Relaxed structures from a DFT study of C on O's site next to a vacancy of O in In2O3 (Ia-3)

They can include metastable forms, forms that only their symmetry keeps from distorting, and reference structures, such as a clean host or a free molecule. Many lattices were held, and may come from another functional. Learned potentials proposed many of the starting structures, and made any amorphous part.

A supercell with the defect (1 C, 64 In and 94 O atoms, charge +1, net moment 1 μB), relaxed in HSE06:
159
Lattice="0 -10.157 -10.157 0 -10.157 10.157 -10.157 0 10.157" pbc="T T T"
In -2.232 -10.134 -7.582
In 0 -7.602 -7.26
O -0.986 -11.578 -6.434
O -1.418 -8.816 -6.023
In -2.543 -12.36 -5.073
In -0.002 -10.166 -5.079
O -1.419 -13.89 -4.109
O -3.649 -8.816 -4.106
O -4.117 -11.585 -3.731
O -1.348 -11.13 -3.657
O -0.969 -6.499 -3.734
In 0 -12.697 -2.881
In -2.198 -15.226 -2.542
In -2.883 -10.156 -2.543
In -2.201 -5.094 -2.546
In -0.022 -17.755 -2.219
In -5.068 -12.726 -2.198
O -3.733 -14.268 -1.415
O -6.492 -11.262 -1.369
O -1.351 -9.163 -1.421
O -0.978 -13.802 -1.337
O -4.116 -8.739 -1.346
O -0.834 -3.504 -1.329
O -1.44 -16.561 -0.973
O -3.67 -11.499 -0.973
O -1.416 -6.372 -0.978
In -0.009 -15.232 0.001
In -2.542 -13.038 0.012
In -0.001 -10.156 -0.002
In -5.054 -10.149 0.004
In -2.53 -7.948 -0.001
In -5.068 -5.077 -0.002
In -2.522 -2.847 0.001
In -0.039 -20.182 0.159
In -7.413 -12.452 0.186
O -3.662 -16.585 0.981
O -1.426 -11.495 0.985
O -6.458 -8.843 0.996
O -3.646 -6.412 0.963
O -1.377 -1.294 0.964
O -0.96 -8.727 1.337
O -4.094 -3.646 1.338
O -1.069 -18.825 1.409
O -1.343 -14.258 1.435
O -4.111 -13.826 1.35
O -5.948 -11.564 1.4
O -8.744 -11.23 1.393
O -3.711 -9.173 1.421
O -6.427 -6.068 1.401
O -1.332 -4.079 1.387
In -5.07 -7.617 2.194
In -2.882 -15.241 2.54
In -2.182 -10.145 2.542
In -2.877 -5.067 2.529
In -7.253 -10.154 2.553
In -5.04 -12.711 2.929
In -0.002 -7.614 2.879
In -5.092 -2.552 2.884
O -8.824 -9.205 3.625
O -1.341 -6.034 3.642
O -4.109 -16.66 3.737
O -1.349 -16.209 3.663
O -6.418 -14.266 3.66
O -9.179 -13.818 3.728
O -3.716 -11.118 3.669
O -6.044 -8.731 3.747
O -4.103 -6.495 3.725
O -6.423 -4.117 3.657
O -3.752 -0.983 3.659
O -0.941 -11.567 3.771
O -3.646 -13.898 4.121
O -6.486 -11.504 4.118
O -1.426 -8.801 4.107
O -8.725 -6.431 4.102
O -3.662 -3.736 4.105
In -2.544 -17.434 5.08
In -5.081 -15.243 5.081
In -7.614 -13.041 5.083
In -2.549 -12.337 5.069
In -5.075 -10.152 5.085
In -0.009 -10.118 5.105
In -7.616 -7.975 5.075
In -2.546 -7.261 5.072
In -10.15 -5.113 5.053
In -5.078 -5.091 5.071
In -0.001 -5.074 5.076
In -7.607 -2.899 5.098
In -5.063 -0.003 5.064
O -6.499 -16.578 6.043
O -1.46 -13.929 6.023
O -8.739 -11.501 6.045
O -3.652 -8.812 6.048
O -6.502 -6.431 6.042
O -6.038 -13.814 6.426
O -4.094 -11.575 6.429
O -9.184 -8.737 6.408
O -0.986 -6.486 6.41
O -6.058 -3.678 6.433
O -6.372 -19.334 6.457
O -3.735 -16.207 6.5
O -8.809 -14.262 6.492
O -1.329 -11.135 6.515
O -6.423 -9.195 6.5
O -3.743 -6.046 6.498
O -8.818 -4.138 6.479
In -0.063 -12.774 7.13
In -5.069 -17.76 7.274
In -5.082 -7.623 7.266
In -7.274 -15.234 7.619
In -7.963 -10.162 7.616
In -2.898 -10.147 7.626
In -7.267 -5.109 7.615
In -5.072 -12.694 7.966
In -10.15 -7.619 7.953
O -8.836 -16.194 8.714
O -3.672 -14.245 8.742
O -6.424 -11.134 8.738
O -1.385 -9.147 8.722
O -8.814 -6.051 8.726
O -6.038 -16.637 8.805
O -9.189 -11.576 8.812
O -4.141 -8.741 8.816
O -6.052 -6.521 8.813
C -8.675 -19.186 9.245
O -6.477 -13.889 9.189
O -3.658 -11.493 9.197
O -8.742 -8.813 9.176
O -6.483 -3.794 9.205
In -7.629 -17.455 10.145
In -2.58 -7.944 10.137
In -10.131 -5.071 10.148
In -7.62 -12.356 10.156
In -5.1 -10.16 10.164
In -7.621 -7.284 10.157
In -5.059 -5.115 10.158
O -8.735 -13.889 11.132
O -6.52 -8.824 11.131
O -8.705 -3.757 11.12
O -9.199 -16.636 11.51
O -6.061 -11.587 11.516
O -9.187 -6.498 11.493
O -8.821 -11.129 11.574
O -3.762 -9.197 11.579
O -6.421 -6.063 11.582
In -10.153 -12.692 12.359
In -5.087 -7.627 12.355
In -10.147 -2.547 12.361
In -7.957 -15.237 12.681
In -7.286 -10.167 12.696
In -7.952 -5.1 12.706
O -8.819 -9.202 13.821
O -9.183 -13.802 13.913
O -6.053 -8.747 13.884
O -6.536 -11.504 14.297
O -8.74 -6.419 14.251
In -7.607 -7.941 15.204
O -8.725 -11.526 16.428
O -9.194 -8.673 16.52
In -7.848 -10.069 17.749
